Relaxed structures: Al0.375Ga0.625As0.5Sb0.5/In0.375Al0.625As0.6875Sb0.3125 on InP(001)

Each layer is strained to the substrate's lattice, and an alloy is one quasirandom cell.

A superlattice of the two layers (Al26As27Ga13In9Sb21), relaxed in r2SCAN:
96
Lattice="8.3226 0 0 0 8.3226 0 0 0 35.8173" pbc="T T T"
Ga 8.215 4.246 0.674
Al 4.281 4.32 0.752
Ga 4.162 8.224 0.807
Al 8.303 8.27 0.752
As 2.068 8.246 2.14
Sb 2.066 4.214 2.177
As 6.255 4.232 2.182
As 6.242 8.271 2.156
Al 6.233 2.077 3.442
Al 2.074 1.936 3.542
Al 6.179 6.265 3.599
Ga 2.133 6.352 3.707
Sb 8.283 2.025 5.09
Sb 4.187 2.056 5.086
As 4.193 6.289 5.067
Sb 8.291 6.285 5.168
Ga 4.163 4.285 6.498
Al 0.009 4.135 6.636
Ga 4.258 8.22 6.609
Ga 8.205 0.011 6.757
Sb 6.196 4.184 8.136
Sb 2.111 8.298 8.142
As 6.191 8.285 8.143
Sb 2.136 4.194 8.151
Ga 6.134 1.969 9.555
Ga 2.208 2.077 9.663
Ga 6.233 6.339 9.653
Ga 2.083 6.253 9.76
As 4.207 2.039 11.068
Sb 8.301 2.058 11.065
As 4.194 6.275 11.07
As 8.287 6.279 11.082
Al 4.269 4.157 12.355
Ga 8.215 4.268 12.495
Ga 4.173 8.316 12.476
Al 8.319 8.215 12.594
Sb 2.128 4.166 13.893
As 6.179 4.183 13.885
As 2.127 8.277 13.895
As 6.204 8.296 13.902
Al 6.217 2.079 15.219
Al 2.108 1.94 15.337
Al 6.111 6.24 15.28
Ga 2.235 6.329 15.392
Sb 8.309 6.216 16.71
Sb 8.288 2.082 16.832
Sb 4.206 2.026 16.92
As 4.219 6.279 16.863
Al 0.013 4.21 18.343
Al 4.171 4.283 18.301
Al 4.289 8.179 18.452
In 8.207 8.243 18.552
Sb 2.092 4.3 19.908
Sb 6.249 4.279 19.906
Sb 2.196 8.192 20.042
As 6.114 8.154 20.093
In 6.254 2.023 21.497
In 2.037 2.123 21.581
Al 6.224 6.261 21.645
Al 2.096 6.203 21.725
As 8.305 6.245 23.015
As 8.287 2.064 23.131
As 4.179 6.12 23.075
Sb 4.175 2.17 23.275
In 8.306 4.182 24.663
Al 4.173 4.313 24.731
In 4.163 8.164 24.71
In 0.002 8.292 24.679
As 2.186 4.208 26.173
As 6.134 4.214 26.181
As 2.087 8.284 26.277
As 6.239 8.287 26.278
Al 2.218 2.097 27.524
Al 6.118 2.11 27.51
Al 2.111 6.227 27.614
Al 6.217 6.222 27.606
Sb 8.321 2.169 28.943
As 8.318 6.154 28.868
As 4.179 2.064 29.044
As 4.173 6.255 29.015
Al 4.168 4.179 30.381
Al 0.001 4.318 30.435
In 8.251 8.191 30.484
Al 4.238 8.296 30.453
Sb 2.09 4.307 31.995
Sb 6.237 4.277 31.992
As 6.14 8.185 32.005
Sb 2.166 8.23 32.072
In 6.317 1.977 33.514
Al 6.203 6.345 33.624
In 1.947 2.128 33.655
Al 2.105 6.248 33.764
As 8.275 6.292 35.042
As 4.199 6.281 35.101
Sb 4.182 2.087 35.228
As 8.249 2.066 35.278
